Relaxed structures: Fm-3m BaF2(111) on Fm-3m KCl(100)

6 cells of BaF2(111) on 5 of KCl(100), with [10-1] along [011]; the film is strained by +1.4% and −2.4% in the plane and +0.6% along its normal. The learned potential PET-MAD placed the film on the substrate, for up to three pairs of terminations. DFT then relaxed up to 6 Å on each side of the interface, with the rest of the substrate held and the rest of the film rigid, and the same atoms of each slab alone.

The interface (36 Ba, 30 Cl, 72 F and 30 K atoms), relaxed in r2SCAN+rVV10:
168
Lattice="4.4126 0 0 0 22.0629 0 0 0 51.2" pbc="T T F"
Cl 4.41 0.002 6.734
Cl 4.41 4.414 6.734
Cl 4.41 8.827 6.734
Cl 4.41 13.239 6.734
Cl 4.41 17.652 6.734
K 2.205 2.208 6.759
K 2.205 6.621 6.759
K 2.205 11.033 6.759
K 2.205 15.446 6.759
K 2.205 19.858 6.759
K 0.007 0.005 9.851
Cl 2.209 2.209 9.852
K 0.007 4.418 9.851
Cl 2.209 6.622 9.852
K 0.007 8.83 9.851
Cl 2.209 11.035 9.852
K 0.007 13.243 9.851
Cl 2.209 15.447 9.852
K 0.007 17.655 9.851
Cl 2.209 19.86 9.852
Cl 0 0 12.976
K 2.206 2.206 12.976
Cl 0 4.413 12.976
K 2.206 6.619 12.976
Cl 0 8.825 12.976
K 2.206 11.031 12.976
Cl 0 13.238 12.976
K 2.206 15.444 12.976
Cl 0 17.65 12.976
K 2.206 19.857 12.976
K 0 0 16.096
Cl 2.206 2.206 16.096
K 0 4.413 16.096
Cl 2.206 6.619 16.096
K 0 8.825 16.096
Cl 2.206 11.031 16.096
K 0 13.238 16.096
Cl 2.206 15.444 16.096
K 0 17.65 16.096
Cl 2.206 19.857 16.096
Cl 4.406 0.028 19.232
K 2.202 2.234 19.209
Cl 4.406 4.445 19.198
K 2.195 6.627 19.202
Cl 4.401 8.822 19.187
K 2.196 11.007 19.206
Cl 4.405 13.2 19.196
K 2.203 15.417 19.228
Cl 4.407 17.626 19.242
K 2.199 19.865 19.257
Cl 2.299 2.381 22.295
K 4.368 4.542 22.309
Cl 2.134 6.692 22.328
K 0.017 8.802 22.279
K 4.322 13.083 22.281
Cl 2.261 15.281 22.344
Cl 2.052 19.9 22.346
K 0.001 0.153 22.365
Cl 2.184 10.925 22.351
K 0.095 17.531 22.362
F 0.824 1.346 24.839
F 3.395 5.109 24.819
F 0.893 8.919 24.818
F 3.384 12.724 24.827
F 0.866 16.428 24.911
F 3.34 19.908 25.163
Ba 3.15 10.196 25.649
Ba 3.125 2.666 25.669
Ba 1.12 6.426 25.651
Ba 1.123 13.905 25.712
Ba 1.097 21.063 25.838
Ba 3.126 17.483 25.859
F 0.993 3.919 26.581
F 3.262 7.667 26.571
F 0.999 11.393 26.59
F 3.239 0.281 26.709
F 3.284 15.008 26.688
F 0.97 18.622 26.772
F 3.208 2.793 28.347
F 1.044 6.463 28.317
F 3.211 10.153 28.317
F 1.051 13.826 28.356
F 1.035 21.167 28.442
F 3.202 17.478 28.453
Ba 3.236 0.321 29.322
Ba 1.01 3.982 29.267
Ba 3.241 7.663 29.265
Ba 1.013 11.343 29.276
Ba 3.245 15.01 29.328
Ba 1.008 18.698 29.36
F 1.022 1.51 30.208
F 3.228 5.187 30.208
F 1.022 8.864 30.208
F 3.228 12.541 30.208
F 1.022 16.218 30.208
F 3.228 19.895 30.208
F 3.231 0.328 31.979
F 1.024 4.005 31.979
F 3.231 7.683 31.979
F 1.024 11.36 31.979
F 3.231 15.037 31.979
F 1.024 18.714 31.979
Ba 1.023 1.532 32.881
Ba 3.229 5.209 32.881
Ba 1.023 8.886 32.881
Ba 3.229 12.563 32.881
Ba 1.023 16.241 32.881
Ba 3.229 19.918 32.881
F 3.228 2.735 33.782
F 1.022 6.412 33.782
F 3.228 10.089 33.782
F 1.022 13.767 33.782
F 3.228 17.444 33.782
F 1.022 21.121 33.782
F 1.024 1.554 35.553
F 3.231 5.231 35.553
F 1.024 8.908 35.553
F 3.231 12.585 35.553
F 1.024 16.262 35.553
F 3.231 19.94 35.553
Ba 3.229 2.758 36.456
Ba 1.023 6.435 36.456
Ba 3.229 10.112 36.456
Ba 1.023 13.789 36.456
Ba 3.229 17.466 36.456
Ba 1.023 21.143 36.456
F 3.228 0.284 37.357
F 1.022 3.961 37.357
F 3.228 7.638 37.357
F 1.022 11.315 37.357
F 3.228 14.992 37.357
F 1.022 18.669 37.357
F 3.231 2.78 39.128
F 1.024 6.457 39.128
F 3.231 10.134 39.128
F 1.024 13.811 39.128
F 3.231 17.488 39.128
F 1.024 21.165 39.128
Ba 3.224 0.3 40.042
Ba 1.018 3.978 40.042
Ba 3.224 7.655 40.042
Ba 1.018 11.332 40.042
Ba 3.224 15.009 40.042
Ba 1.018 18.686 40.042
F 1.022 1.502 40.964
F 3.229 5.179 40.964
F 1.022 8.857 40.964
F 3.229 12.534 40.964
F 1.022 16.211 40.964
F 3.229 19.888 40.964
F 3.229 0.315 42.691
F 1.022 3.993 42.691
F 3.229 7.67 42.691
F 1.022 11.347 42.691
F 3.229 15.024 42.691
F 1.022 18.701 42.691
Ba 1.019 1.519 43.614
Ba 3.226 5.196 43.614
Ba 1.019 8.873 43.614
Ba 3.226 12.55 43.614
Ba 1.019 16.228 43.614
Ba 3.226 19.905 43.614
F 3.228 2.729 44.455
F 1.022 6.406 44.455
F 3.228 10.083 44.455
F 1.022 13.761 44.455
F 3.228 17.438 44.455
F 1.022 21.115 44.455

The strained slab of Fm-3m BaF2(111) alone (36 Ba and 72 F atoms), relaxed in r2SCAN+rVV10:
108
Lattice="4.4126 0 0 0 22.0629 0 0 0 33.6" pbc="T T F"
F 1.027 1.554 7.016
F 3.232 5.23 7.014
F 1.025 8.905 7.014
F 3.229 12.583 7.018
F 1.025 16.26 7.016
F 3.232 19.938 7.013
Ba 3.23 2.76 7.857
Ba 1.021 6.438 7.856
Ba 3.229 10.112 7.857
Ba 1.018 13.79 7.86
Ba 3.229 17.467 7.856
Ba 1.022 21.146 7.856
F 3.231 0.287 8.777
F 1.023 3.965 8.779
F 3.229 7.641 8.777
F 1.023 11.317 8.78
F 3.23 14.995 8.78
F 1.024 18.672 8.777
F 3.231 2.785 10.503
F 1.024 6.463 10.503
F 3.231 10.139 10.504
F 1.023 13.816 10.505
F 3.231 17.493 10.504
F 1.025 21.171 10.503
Ba 3.23 0.306 11.427
Ba 1.022 3.984 11.428
Ba 3.228 7.661 11.427
Ba 1.026 11.338 11.428
Ba 3.228 15.014 11.428
Ba 1.024 18.692 11.427
F 1.024 1.506 12.339
F 3.231 5.183 12.339
F 1.024 8.86 12.339
F 3.231 12.537 12.339
F 1.024 16.215 12.339
F 3.231 19.892 12.339
F 3.233 0.325 14.11
F 1.027 4.002 14.11
F 3.233 7.679 14.11
F 1.027 11.356 14.11
F 3.233 15.033 14.11
F 1.027 18.71 14.11
Ba 1.025 1.528 15.013
Ba 3.232 5.205 15.013
Ba 1.025 8.883 15.013
Ba 3.232 12.56 15.013
Ba 1.025 16.237 15.013
Ba 3.232 19.914 15.013
F 3.231 2.732 15.914
F 1.024 6.409 15.914
F 3.231 10.086 15.914
F 1.024 13.763 15.914
F 3.231 17.44 15.914
F 1.024 21.117 15.914
F 1.027 1.55 17.685
F 3.233 5.228 17.685
F 1.027 8.905 17.685
F 3.233 12.582 17.685
F 1.027 16.259 17.685
F 3.233 19.936 17.685
Ba 3.232 2.754 18.587
Ba 1.025 6.431 18.587
Ba 3.232 10.108 18.587
Ba 1.025 13.786 18.587
Ba 3.232 17.463 18.587
Ba 1.025 21.14 18.587
F 3.231 0.28 19.488
F 1.024 3.957 19.488
F 3.231 7.635 19.488
F 1.024 11.312 19.488
F 3.231 14.989 19.488
F 1.024 18.666 19.488
F 3.233 2.776 21.259
F 1.027 6.453 21.259
F 3.233 10.13 21.259
F 1.027 13.807 21.259
F 3.233 17.485 21.259
F 1.027 21.162 21.259
Ba 3.227 0.297 22.173
Ba 1.02 3.974 22.173
Ba 3.227 7.651 22.173
Ba 1.02 11.328 22.173
Ba 3.227 15.005 22.173
Ba 1.02 18.683 22.173
F 1.025 1.499 23.095
F 3.231 5.176 23.095
F 1.025 8.853 23.095
F 3.231 12.53 23.095
F 1.025 16.207 23.095
F 3.231 19.884 23.095
F 3.231 0.312 24.822
F 1.025 3.989 24.822
F 3.231 7.666 24.822
F 1.025 11.343 24.822
F 3.231 15.02 24.822
F 1.025 18.697 24.822
Ba 1.022 1.515 25.745
Ba 3.228 5.193 25.745
Ba 1.022 8.87 25.745
Ba 3.228 12.547 25.745
Ba 1.022 16.224 25.745
Ba 3.228 19.901 25.745
F 3.23 2.725 26.587
F 1.024 6.403 26.587
F 3.23 10.08 26.587
F 1.024 13.757 26.587
F 3.23 17.434 26.587
F 1.024 21.111 26.587
